Relaxed structures from a DFT study of an O vacancy near the interface of SiO2 on the polar faces of 4H-SiC

They can include metastable forms and reference structures, such as a clean host or a free molecule. Learned potentials proposed many of the starting structures, and made any amorphous part.

A periodic cell (C91H8O62Si120, charge -2), relaxed in r2SCAN:
281
Lattice="11.0972 0 0 -0.4268 11.089 0 -0.8096 0.6209 25.9901" pbc="T T T"
C 4.056 4.613 0.543
C 4.95 1.605 0.666
C 6.149 6.846 0.67
C 3.144 7.599 0.68
C 8.266 9.121 0.727
C 10.892 0.19 0.773
C 1.912 2.407 0.78
C 10.023 3.107 0.756
C 7.049 3.856 0.766
C 9.196 6.128 0.765
C 0.179 8.33 0.826
C 5.322 9.784 0.847
C 2.33 10.555 0.779
C 7.951 0.834 0.885
C 1.048 5.379 0.888
Si 3.65 2.903 1.25
Si 2.721 5.832 1.231
Si 6.631 2.13 1.314
Si 8.748 4.362 1.33
Si 5.751 5.137 1.254
Si 7.83 7.35 1.262
Si 4.883 8.021 1.312
Si 1.492 0.695 1.397
Si 9.639 1.417 1.441
Si 0.656 3.704 1.352
Si -0.164 6.57 1.401
Si 1.896 8.81 1.367
Si 10.002 9.553 1.377
Si 4.047 11.021 1.378
Si 6.996 10.253 1.527
C 6.624 2.131 3.23
C 3.642 2.892 3.188
C 8.756 4.377 3.236
C 5.754 5.102 3.201
C 2.807 5.848 3.212
C 7.884 7.338 3.212
C 4.887 8.062 3.242
C 1.489 0.677 3.282
C 9.615 1.412 3.313
C 0.636 3.612 3.275
C -0.229 6.605 3.305
C 1.913 8.808 3.262
C 10.01 9.553 3.271
C 4.047 11.028 3.269
C 7.025 10.267 3.359
Si 5.339 3.386 3.83
Si 2.358 4.135 3.829
Si 7.458 5.607 3.824
Si 4.478 6.332 3.848
Si 6.173 0.43 3.9
Si 3.201 1.181 3.868
Si 0.222 1.915 3.911
Si 8.321 2.652 3.867
Si 10.466 4.866 3.869
Si 1.506 7.062 3.855
Si 9.585 7.818 3.875
Si 6.59 8.528 3.888
Si 3.621 9.291 3.876
Si 0.633 10.034 3.886
Si 8.745 10.774 3.916
C 7.461 5.6 5.746
C 6.174 0.424 5.793
C 3.196 1.172 5.782
C 0.21 1.899 5.806
C 8.31 2.64 5.771
C 5.331 3.379 5.754
C 2.357 4.121 5.758
C 10.454 4.855 5.774
C 4.48 6.342 5.768
C 1.503 7.076 5.769
C 9.587 7.822 5.784
C 6.597 8.55 5.787
C 3.62 9.301 5.787
C 0.632 10.033 5.793
C 8.739 10.769 5.804
Si 1.489 0.673 6.406
Si 9.591 1.407 6.389
Si 6.6 2.146 6.384
Si 3.628 2.894 6.389
Si 0.649 3.633 6.377
Si 8.742 4.368 6.365
Si 5.752 5.111 6.363
Si 2.778 5.844 6.383
Si -0.21 6.586 6.365
Si 7.879 7.324 6.376
Si 4.895 8.06 6.395
Si 1.916 8.797 6.395
Si 10.02 9.537 6.405
Si 7.026 10.276 6.402
Si 4.043 11.025 6.405
C 1.486 0.674 8.308
C 9.584 1.398 8.274
C 6.594 2.132 8.279
C 3.625 2.888 8.302
C 0.651 3.632 8.271
C 8.74 4.361 8.262
C 5.741 5.111 8.262
C 2.769 5.844 8.297
C -0.207 6.585 8.26
C 7.873 7.33 8.263
C 4.893 8.066 8.297
C 1.913 8.8 8.298
C 10.019 9.54 8.301
C 7.023 10.282 8.306
C 4.042 11.023 8.31
Si 9.172 6.114 8.839
Si 7.883 0.921 8.924
Si 4.893 1.655 8.946
Si 1.918 2.406 8.927
Si 10.047 3.112 8.858
Si 7.004 3.861 8.85
Si 4.044 4.612 8.923
Si 1.06 5.35 8.913
Si 6.173 6.831 8.901
Si 3.194 7.568 8.928
Si 0.204 8.303 8.909
Si 8.305 9.046 8.913
Si 5.317 9.786 8.934
Si 2.337 10.525 8.924
Si -0.658 11.271 8.915
C 10.055 3.097 10.728
C 6.991 3.849 10.71
C 9.167 6.119 10.696
C 7.882 0.924 10.844
C 1.913 2.412 10.843
C 4.044 4.612 10.841
C 1.056 5.346 10.834
C 6.171 6.83 10.806
C 3.196 7.57 10.84
C 0.196 8.297 10.809
C 8.3 9.045 10.816
C 5.314 9.786 10.845
C 2.329 10.526 10.819
C -0.665 11.276 10.816
C 4.886 1.653 10.884
Si 8.737 4.355 11.12
Si 1.475 0.678 11.418
Si 5.776 5.093 11.405
Si -0.253 6.562 11.41
Si 7.887 7.299 11.403
Si 1.899 8.801 11.43
Si 10.016 9.544 11.409
Si 9.59 1.427 11.464
Si 6.61 2.164 11.466
Si 3.606 2.903 11.507
Si 0.608 3.624 11.462
Si 2.768 5.846 11.464
Si 4.905 8.061 11.474
Si 7.025 10.28 11.453
Si 4.024 11 11.485
C 8.739 4.337 12.847
C 1.476 0.679 13.278
C 5.817 5.08 13.292
C -0.284 6.534 13.318
C 7.902 7.27 13.305
C 1.878 8.798 13.309
C 10.016 9.558 13.285
C 7.022 10.277 13.345
C 6.62 2.174 13.411
C 0.565 3.627 13.419
C 2.784 5.86 13.375
C 4.919 8.055 13.422
C 4.016 10.98 13.407
C 9.583 1.451 13.452
C 3.584 2.921 13.477
Si 7.638 5.438 13.82
Si 8.357 2.878 13.905
Si 10.197 4.793 13.87
Si 4.553 6.3 13.938
Si 1.421 7.074 13.91
Si 9.597 7.815 13.868
Si 0.617 10.046 13.896
Si 6.164 0.419 13.972
Si 3.162 1.147 13.971
Si 0.225 1.878 13.998
Si 5.347 3.413 13.982
Si 2.246 4.195 14.047
Si 6.66 8.524 13.978
Si 3.557 9.218 14.042
Si 8.728 10.775 13.953
C 8.723 4.408 15.173
H 1.258 7.155 15.356
O 9.535 7.944 15.502
O 0.662 10.216 15.544
O 6.026 0.377 15.586
O 2.952 1.027 15.604
O 5.503 3.629 15.617
O 4.784 6.17 15.571
O 6.979 8.556 15.615
O 8.727 10.509 15.588
O 0.427 1.672 15.662
O 1.983 4.481 15.662
O 3.33 8.948 15.662
Si 1.521 0.552 16.224
Si 8.475 8.998 16.154
H 8.704 4.449 16.259
Si 5.171 4.919 16.539
Si 6.185 0.72 17.14
H 10.379 1.754 17.074
Si 2.38 5.135 17.098
O 2.429 6.751 17.094
Si 3.065 8.246 17.116
O 7.412 1.759 17.266
O 3.859 4.572 17.417
O 4.848 1.446 17.711
O 6.249 5.293 17.677
O 8.72 8.926 17.723
O 4.517 8.169 17.808
O 1.192 11.511 17.822
O 9.969 1.492 17.91
O 6.044 10.393 17.889
O 2.056 9.106 18.044
O 1.461 4.589 18.304
Si 8.56 2.109 18.35
O 8.664 3.73 18.491
O 8.892 6.427 18.672
Si 5.544 9.059 18.672
Si 1.415 10.313 18.917
Si 8.359 7.938 18.951
Si 4.516 2.203 19.112
O 6.748 8.062 19.082
O 2.961 2.609 19.225
Si 5.852 5.018 19.27
O 5.469 3.456 19.382
Si 8.664 5.024 19.472
Si 1.835 3.691 19.623
O -0.01 9.988 19.583
O 8.099 1.378 19.714
H 4.798 5.902 19.754
O 4.788 9.549 19.997
O 0.477 2.921 20.063
O 7.201 5.193 20.145
O 2.421 10.663 20.148
O 4.907 1.138 20.244
O 9.065 8.481 20.277
O 9.772 4.779 20.608
Si 3.963 10.762 20.66
Si 10.072 9.632 20.799
O 2.358 4.635 20.85
Si 8.591 1.075 21.227
Si -0.547 3.479 21.207
O 9.171 10.895 21.243
O 9.481 2.367 21.652
O 0.898 6.581 21.812
O -0.171 9.019 22.021
O 7.249 0.862 22.112
Si 1.565 5.148 22.202
O 4.334 10.71 22.22
O 0.406 4.009 22.392
Si 0.061 7.597 22.765
O 9.679 6.948 23.017
Si 5.564 11.413 23.022
O 2.409 5.363 23.542
O 5.351 1.488 23.928
O 6.171 10.267 23.99
O 8.185 4.617 24.095
O 0.9 7.783 24.132
O 3.997 3.597 24.221
Si 9.189 5.963 24.195
O 3.658 7.84 24.22
O 2.773 1.392 24.328
O 9.789 2.297 24.331
O 5.01 5.817 24.319
O 2.21 9.934 24.341
O 8.729 10.748 24.295
O 0.036 11.454 24.324
Si 5.338 7.46 24.49
O -0.658 4.95 24.56
Si 3.607 5.1 24.634
Si 4.132 2.13 24.779
Si 2.282 8.379 24.804
Si 10.133 0.814 24.909
Si 9.37 3.741 24.905
Si 1.516 11.247 24.922
Si 7.316 10.589 25.078
O 8.584 6.963 25.315
O 7.411 1.106 25.479
H 1.065 3.031 25.67
H 6.283 4.491 25.658
H -0.652 8.902 25.72
H 4.58 10.423 25.742

A periodic cell (C91H8O62Si120, charge -1, net moment 1 μB), relaxed in r2SCAN:
281
Lattice="11.0972 0 0 -0.4268 11.089 0 -0.8096 0.6209 25.9901" pbc="T T T"
C 4.063 4.613 0.526
C 4.95 1.612 0.664
C 6.146 6.866 0.667
C 3.143 7.623 0.669
C 8.265 9.13 0.735
C 10.885 0.205 0.769
C 1.904 2.423 0.775
C 10.017 3.122 0.753
C 7.05 3.865 0.76
C 9.187 6.14 0.757
C 0.174 8.346 0.814
C 5.318 9.802 0.849
C 2.323 10.58 0.773
C 7.946 0.841 0.874
C 1.043 5.394 0.87
Si 2.713 5.845 1.22
Si 6.629 2.134 1.317
Si 3.643 2.902 1.252
Si 8.749 4.372 1.336
Si 5.746 5.113 1.274
Si 7.857 7.372 1.289
Si 4.857 8.065 1.338
Si 1.482 0.714 1.4
Si 9.634 1.43 1.438
Si 0.65 3.718 1.351
Si -0.166 6.584 1.393
Si 1.885 8.835 1.364
Si 10.005 9.57 1.381
Si 4.038 11.039 1.385
Si 6.994 10.268 1.534
C 6.622 2.141 3.225
C 3.639 2.901 3.181
C 8.752 4.387 3.233
C 5.751 5.117 3.192
C 2.805 5.858 3.194
C 7.875 7.347 3.21
C 4.886 8.069 3.239
C 1.484 0.689 3.279
C 9.609 1.422 3.306
C 0.632 3.625 3.267
C -0.235 6.615 3.292
C 1.909 8.82 3.253
C 10.007 9.564 3.268
C 4.043 11.039 3.268
C 7.021 10.278 3.359
Si 5.334 3.391 3.832
Si 2.353 4.144 3.828
Si 7.459 5.613 3.831
Si 1.501 7.072 3.85
Si 6.169 0.44 3.906
Si 3.195 1.19 3.872
Si 0.216 1.927 3.912
Si 8.318 2.66 3.871
Si 10.463 4.876 3.871
Si 4.469 6.34 3.852
Si 9.585 7.83 3.878
Si 6.588 8.543 3.896
Si 3.613 9.304 3.88
Si 0.629 10.046 3.89
Si 8.743 10.786 3.921
C 5.328 3.388 5.747
C 7.457 5.608 5.742
C 6.171 0.432 5.791
C 3.192 1.18 5.779
C 0.206 1.907 5.801
C 8.307 2.647 5.768
C 2.354 4.129 5.75
C 10.451 4.863 5.769
C 4.476 6.349 5.761
C 1.5 7.082 5.76
C 9.583 7.829 5.779
C 6.593 8.557 5.785
C 3.618 9.307 5.782
C 0.629 10.041 5.79
C 8.737 10.777 5.802
Si 1.485 0.68 6.408
Si 9.588 1.414 6.393
Si 6.598 2.153 6.387
Si 3.624 2.902 6.39
Si 0.646 3.64 6.378
Si 8.74 4.375 6.368
Si 5.748 5.119 6.367
Si 2.773 5.851 6.384
Si -0.213 6.592 6.367
Si 7.876 7.331 6.38
Si 4.891 8.066 6.4
Si 1.913 8.803 6.396
Si 10.017 9.545 6.408
Si 7.024 10.285 6.407
Si 4.04 11.032 6.408
C 1.483 0.679 8.305
C 9.582 1.403 8.272
C 6.591 2.137 8.275
C 3.623 2.893 8.297
C 0.648 3.637 8.268
C 8.738 4.365 8.258
C 5.739 5.115 8.259
C 2.766 5.849 8.293
C -0.209 6.59 8.256
C 7.871 7.335 8.26
C 4.89 8.07 8.294
C 1.911 8.804 8.294
C 10.016 9.544 8.298
C 7.021 10.286 8.304
C 4.039 11.027 8.307
Si 9.17 6.118 8.84
Si 7.881 0.925 8.926
Si 4.89 1.66 8.948
Si 1.915 2.41 8.929
Si 10.045 3.116 8.86
Si 7.002 3.865 8.851
Si 4.042 4.616 8.925
Si 1.058 5.355 8.914
Si 6.171 6.835 8.903
Si 3.191 7.572 8.929
Si 0.201 8.307 8.91
Si 8.303 9.051 8.915
Si 5.314 9.79 8.936
Si 2.333 10.529 8.925
Si -0.66 11.275 8.917
C 10.053 3.099 10.727
C 6.989 3.851 10.707
C 9.166 6.12 10.693
C 7.88 0.925 10.843
C 1.911 2.414 10.841
C 4.042 4.614 10.838
C 1.054 5.347 10.831
C 6.17 6.831 10.804
C 3.194 7.571 10.838
C 0.194 8.299 10.806
C 8.298 9.047 10.814
C 5.313 9.787 10.843
C 2.327 10.528 10.816
C -0.667 11.278 10.814
C 4.884 1.654 10.881
Si 8.735 4.356 11.122
Si 1.473 0.68 11.419
Si 5.774 5.094 11.407
Si -0.255 6.563 11.41
Si 7.885 7.3 11.404
Si 1.897 8.802 11.43
Si 10.014 9.546 11.411
Si 9.588 1.428 11.467
Si 6.608 2.166 11.467
Si 3.604 2.904 11.507
Si 0.606 3.626 11.463
Si 2.766 5.847 11.466
Si 4.903 8.061 11.476
Si 7.024 10.281 11.455
Si 4.021 11.001 11.486
C 8.738 4.336 12.848
C 1.474 0.678 13.278
C 5.816 5.078 13.292
C -0.285 6.532 13.316
C 7.902 7.269 13.303
C 1.877 8.796 13.306
C 10.014 9.557 13.285
C 7.021 10.275 13.347
C 6.618 2.172 13.408
C 0.563 3.625 13.419
C 2.783 5.858 13.375
C 4.918 8.052 13.421
C 4.014 10.979 13.406
C 9.581 1.449 13.453
C 3.583 2.92 13.473
Si 7.636 5.437 13.821
Si 8.355 2.877 13.906
Si 10.196 4.792 13.871
Si 4.552 6.296 13.941
Si 1.42 7.073 13.91
Si 9.597 7.813 13.866
Si 0.616 10.044 13.895
Si 6.162 0.417 13.972
Si 3.161 1.147 13.97
Si 0.222 1.876 14.002
Si 5.345 3.409 13.98
Si 2.245 4.191 14.047
Si 6.66 8.522 13.979
Si 3.556 9.215 14.039
Si 8.727 10.772 13.957
C 8.721 4.406 15.173
H 1.256 7.153 15.356
O 9.538 7.938 15.5
O 0.666 10.213 15.542
O 6.02 0.378 15.585
O 2.953 1.029 15.604
O 5.498 3.616 15.616
O 4.784 6.158 15.574
O 6.98 8.548 15.615
O 8.727 10.502 15.592
O 0.422 1.666 15.666
O 1.985 4.468 15.664
O 3.332 8.936 15.659
Si 1.523 0.549 16.222
Si 8.477 8.988 16.154
H 8.702 4.447 16.26
Si 5.17 4.905 16.54
Si 6.187 0.694 17.143
H 10.369 1.711 17.104
Si 2.38 5.119 17.1
O 2.425 6.734 17.095
Si 3.07 8.226 17.107
O 7.403 1.743 17.283
O 3.86 4.558 17.423
O 4.849 1.391 17.748
O 6.251 5.266 17.681
O 8.726 8.899 17.724
O 4.526 8.138 17.793
O 1.198 11.501 17.82
O 9.958 1.447 17.939
O 6.068 10.359 17.869
O 2.068 9.09 18.039
O 1.464 4.568 18.31
Si 8.552 2.075 18.371
O 8.669 3.694 18.521
Si 5.557 9.029 18.648
O 8.899 6.393 18.685
Si 8.366 7.908 18.948
Si 1.419 10.295 18.904
Si 4.515 2.17 19.134
O 6.755 8.034 19.085
O 2.959 2.578 19.232
Si 5.85 4.988 19.27
O 5.469 3.426 19.393
Si 8.66 4.995 19.489
Si 1.833 3.66 19.619
O -0.01 9.97 19.564
O 8.078 1.342 19.736
H 4.795 5.871 19.757
O 4.795 9.532 19.967
O 0.47 2.901 20.07
O 2.419 10.631 20.149
O 7.194 5.17 20.155
O 4.89 1.122 20.295
O 9.076 8.448 20.279
O 9.758 4.751 20.642
Si 3.962 10.724 20.649
Si 10.082 9.607 20.78
O 2.36 4.593 20.859
Si 8.588 1.031 21.237
Si -0.555 3.443 21.216
O 9.176 10.857 21.25
O 9.477 2.325 21.664
O 0.915 6.539 21.836
O -0.135 9.002 21.997
O 7.256 0.787 22.147
Si 1.566 5.096 22.204
O 4.35 10.606 22.211
O 0.403 3.968 22.409
Si 0.092 7.592 22.752
O 9.701 6.978 23.042
Si 5.561 11.316 23.023
O 2.441 5.294 23.544
O 5.312 1.359 23.947
O 6.179 10.162 24.011
O 8.18 4.643 24.088
O 0.966 7.793 24.104
O 4.192 3.604 24.228
Si 9.196 5.979 24.197
O 3.725 8.038 24.24
O 2.734 1.494 24.339
O 9.75 2.309 24.33
O 4.981 5.908 24.3
O 2.194 10.009 24.329
O 8.726 10.75 24.298
O 0.021 11.499 24.312
O -0.662 4.96 24.564
Si 3.631 5.052 24.631
Si 4.156 2.117 24.78
Si 5.178 7.461 24.752
Si 2.275 8.467 24.808
Si 10.115 0.834 24.905
Si 9.355 3.756 24.903
Si 1.497 11.32 24.918
Si 7.319 10.586 25.086
O 8.523 6.974 25.296
O 7.388 1.095 25.466
H 1.055 3.045 25.666
H 6.291 4.487 25.654
H -0.661 8.928 25.708
H 4.569 10.449 25.745

A periodic cell (C91H8O62Si120), relaxed in r2SCAN:
281
Lattice="11.0972 0 0 -0.4268 11.089 0 -0.8096 0.6209 25.9901" pbc="T T T"
C 4.082 4.624 0.499
C 4.957 1.622 0.659
C 10.018 3.136 0.749
C 9.183 6.151 0.745
C 6.16 6.895 0.685
C 3.146 7.647 0.656
C 8.271 9.139 0.745
C 10.884 0.22 0.763
C 1.905 2.44 0.766
C 7.06 3.873 0.756
C 0.175 8.362 0.804
C 5.321 9.824 0.85
C 2.323 10.604 0.764
C 7.949 0.847 0.862
C 1.044 5.408 0.851
Si 3.644 2.903 1.249
Si 2.708 5.859 1.214
Si 6.635 2.136 1.319
Si 0.651 3.732 1.348
Si 8.758 4.382 1.341
Si 5.754 5.08 1.299
Si 7.899 7.397 1.315
Si 1.48 0.732 1.401
Si 9.635 1.443 1.436
Si -0.161 6.599 1.384
Si 4.835 8.119 1.368
Si 1.878 8.863 1.365
Si 10.013 9.59 1.388
Si 4.036 11.058 1.391
Si 7 10.284 1.541
C 6.625 2.151 3.221
C 3.642 2.914 3.171
C 8.755 4.398 3.23
C 5.754 5.131 3.188
C 2.809 5.87 3.179
C 7.876 7.358 3.211
C 4.887 8.08 3.241
C 1.911 8.834 3.246
C 1.484 0.703 3.275
C 9.609 1.433 3.3
C 0.634 3.638 3.258
C -0.235 6.626 3.279
C 10.011 9.577 3.267
C 4.044 11.051 3.266
C 7.024 10.29 3.359
Si 5.335 3.395 3.836
Si 2.353 4.154 3.826
Si 7.467 5.622 3.839
Si 1.501 7.084 3.847
Si 6.17 0.451 3.912
Si 3.195 1.202 3.875
Si 0.217 1.939 3.912
Si 8.321 2.669 3.875
Si 10.466 4.887 3.873
Si 4.467 6.35 3.858
Si 9.593 7.843 3.884
Si 6.593 8.559 3.906
Si 3.609 9.321 3.889
Si 0.63 10.061 3.894
Si 8.747 10.798 3.926
C 5.33 3.397 5.742
C 2.356 4.139 5.743
C 7.458 5.617 5.74
C 6.172 0.441 5.79
C 3.194 1.189 5.775
C 0.207 1.917 5.796
C 8.308 2.656 5.765
C 10.453 4.872 5.764
C 4.477 6.357 5.756
C 1.502 7.091 5.752
C 9.585 7.837 5.776
C 6.595 8.565 5.784
C 3.62 9.316 5.78
C 0.632 10.05 5.787
C 8.739 10.785 5.801
Si 1.486 0.69 6.412
Si 9.591 1.423 6.397
Si 6.601 2.161 6.391
Si 3.625 2.911 6.393
Si 0.647 3.648 6.381
Si 8.743 4.382 6.372
Si 5.75 5.126 6.371
Si 2.773 5.859 6.387
Si -0.211 6.6 6.37
Si 7.878 7.339 6.385
Si 4.892 8.075 6.405
Si 1.913 8.811 6.4
Si 10.019 9.554 6.412
Si 7.026 10.294 6.413
Si 4.041 11.042 6.413
C 1.484 0.685 8.302
C 9.583 1.409 8.271
C 6.592 2.143 8.273
C 3.624 2.899 8.294
C 0.65 3.642 8.264
C 8.739 4.371 8.255
C 5.74 5.121 8.256
C 2.767 5.854 8.289
C -0.207 6.596 8.253
C 7.872 7.34 8.258
C 4.891 8.075 8.292
C 1.912 8.809 8.291
C 10.018 9.55 8.296
C 7.022 10.292 8.304
C 4.04 11.032 8.306
Si 9.172 6.123 8.842
Si 7.882 0.931 8.93
Si 1.917 2.415 8.931
Si 10.046 3.121 8.862
Si 7.004 3.87 8.854
Si 4.043 4.621 8.927
Si 1.059 5.359 8.917
Si 6.173 6.84 8.906
Si 3.192 7.576 8.932
Si 0.203 8.312 8.913
Si 8.304 9.056 8.919
Si 5.315 9.795 8.94
Si 2.334 10.535 8.928
Si -0.659 11.281 8.921
Si 4.891 1.665 8.95
C 10.054 3.101 10.726
C 6.99 3.854 10.706
C 9.167 6.122 10.692
C 7.882 0.927 10.842
C 1.912 2.416 10.839
C 4.044 4.617 10.836
C 1.056 5.349 10.829
C 6.171 6.833 10.803
C 3.195 7.574 10.836
C 0.196 8.301 10.805
C 8.299 9.05 10.814
C 5.314 9.789 10.843
C 2.327 10.53 10.814
C -0.666 11.281 10.814
C 4.885 1.657 10.879
Si 8.737 4.359 11.124
Si 1.474 0.682 11.421
Si 5.776 5.096 11.409
Si -0.253 6.565 11.411
Si 7.887 7.302 11.405
Si 1.898 8.804 11.431
Si 10.015 9.548 11.413
Si 9.589 1.43 11.47
Si 6.609 2.167 11.469
Si 3.605 2.906 11.508
Si 0.607 3.627 11.466
Si 2.768 5.849 11.467
Si 4.905 8.062 11.478
Si 7.025 10.283 11.458
Si 4.022 11.002 11.487
C 8.739 4.336 12.849
C 1.475 0.679 13.278
C 5.817 5.077 13.293
C -0.283 6.532 13.314
C 7.903 7.268 13.302
C 1.878 8.796 13.305
C 10.016 9.557 13.285
C 7.022 10.275 13.349
C 6.619 2.17 13.407
C 0.564 3.624 13.418
C 2.783 5.858 13.375
C 4.92 8.049 13.421
C 4.014 10.978 13.405
C 9.582 1.448 13.455
C 3.584 2.919 13.469
Si 7.638 5.436 13.823
Si 8.355 2.876 13.908
Si 10.197 4.792 13.871
Si 4.553 6.294 13.944
Si 1.42 7.072 13.91
Si 9.599 7.812 13.864
Si 0.618 10.044 13.895
Si 6.161 0.416 13.973
Si 3.162 1.147 13.97
Si 0.223 1.875 14.006
Si 5.346 3.407 13.98
Si 2.246 4.189 14.045
Si 6.661 8.52 13.979
Si 3.557 9.212 14.039
Si 8.728 10.77 13.961
C 8.722 4.405 15.175
H 1.255 7.152 15.356
O 9.541 7.933 15.497
O 0.672 10.21 15.541
O 6.009 0.38 15.585
O 2.955 1.033 15.604
O 5.496 3.606 15.617
O 4.781 6.149 15.578
O 6.982 8.541 15.615
O 8.727 10.496 15.596
O 0.42 1.661 15.67
O 1.986 4.458 15.661
O 3.335 8.923 15.657
Si 1.526 0.548 16.22
Si 8.479 8.98 16.154
H 8.705 4.446 16.261
Si 5.166 4.893 16.542
Si 6.184 0.671 17.146
H 10.356 1.673 17.128
Si 2.377 5.104 17.099
O 2.42 6.718 17.098
Si 3.07 8.208 17.101
O 7.391 1.729 17.295
O 3.857 4.545 17.427
O 6.248 5.244 17.687
O 8.73 8.875 17.725
O 4.845 1.339 17.783
O 4.526 8.115 17.791
O 6.085 10.329 17.848
O 1.204 11.494 17.82
O 9.942 1.406 17.96
O 2.07 9.076 18.031
O 1.457 4.543 18.305
Si 8.538 2.044 18.385
O 8.666 3.661 18.546
Si 5.565 9.006 18.632
O 8.898 6.362 18.694
Si 8.368 7.879 18.942
Si 1.421 10.28 18.892
O 6.758 8.01 19.085
Si 4.509 2.142 19.154
O 2.951 2.549 19.237
Si 5.84 4.964 19.272
O 5.46 3.401 19.402
Si 8.65 4.969 19.501
O -0.012 9.958 19.547
Si 1.819 3.629 19.607
O 8.051 1.307 19.75
H 4.786 5.846 19.762
O 4.809 9.526 19.949
O 0.454 2.877 20.067
O 2.416 10.599 20.149
O 7.182 5.148 20.165
O 4.867 1.111 20.344
O 9.083 8.418 20.275
Si 3.959 10.694 20.644
O 9.741 4.726 20.667
Si 10.086 9.586 20.758
O 2.345 4.56 20.856
Si 8.579 0.989 21.24
Si -0.573 3.408 21.216
O 9.175 10.824 21.253
O 9.463 2.288 21.67
O 0.913 6.501 21.863
O -0.115 8.986 21.974
O 7.259 0.715 22.175
Si 1.549 5.046 22.195
O 4.353 10.523 22.209
O 0.389 3.925 22.418
Si 0.089 7.584 22.735
O 9.69 7.001 23.047
Si 5.556 11.231 23.024
O 2.455 5.218 23.533
O 5.291 1.259 23.963
O 6.18 10.069 24.037
O 8.158 4.659 24.089
O 0.977 7.802 24.088
O 4.327 3.597 24.23
O 4.965 5.963 24.248
Si 9.175 5.992 24.188
O 3.726 8.145 24.229
O 2.725 1.561 24.341
O 9.711 2.321 24.328
O 2.172 10.064 24.31
O 8.726 10.748 24.302
O 0.012 11.549 24.3
O -0.681 4.978 24.555
Si 3.639 4.99 24.608
Si 4.185 2.1 24.777
Si 2.224 8.537 24.807
Si 10.1 0.852 24.899
Si 9.339 3.772 24.898
Si 1.484 11.382 24.911
Si 4.898 7.375 24.958
Si 7.323 10.573 25.091
O 8.472 6.987 25.281
O 7.374 1.079 25.455
H 1.049 3.06 25.658
H 6.304 4.487 25.651
H -0.667 8.954 25.698
H 4.569 10.468 25.747
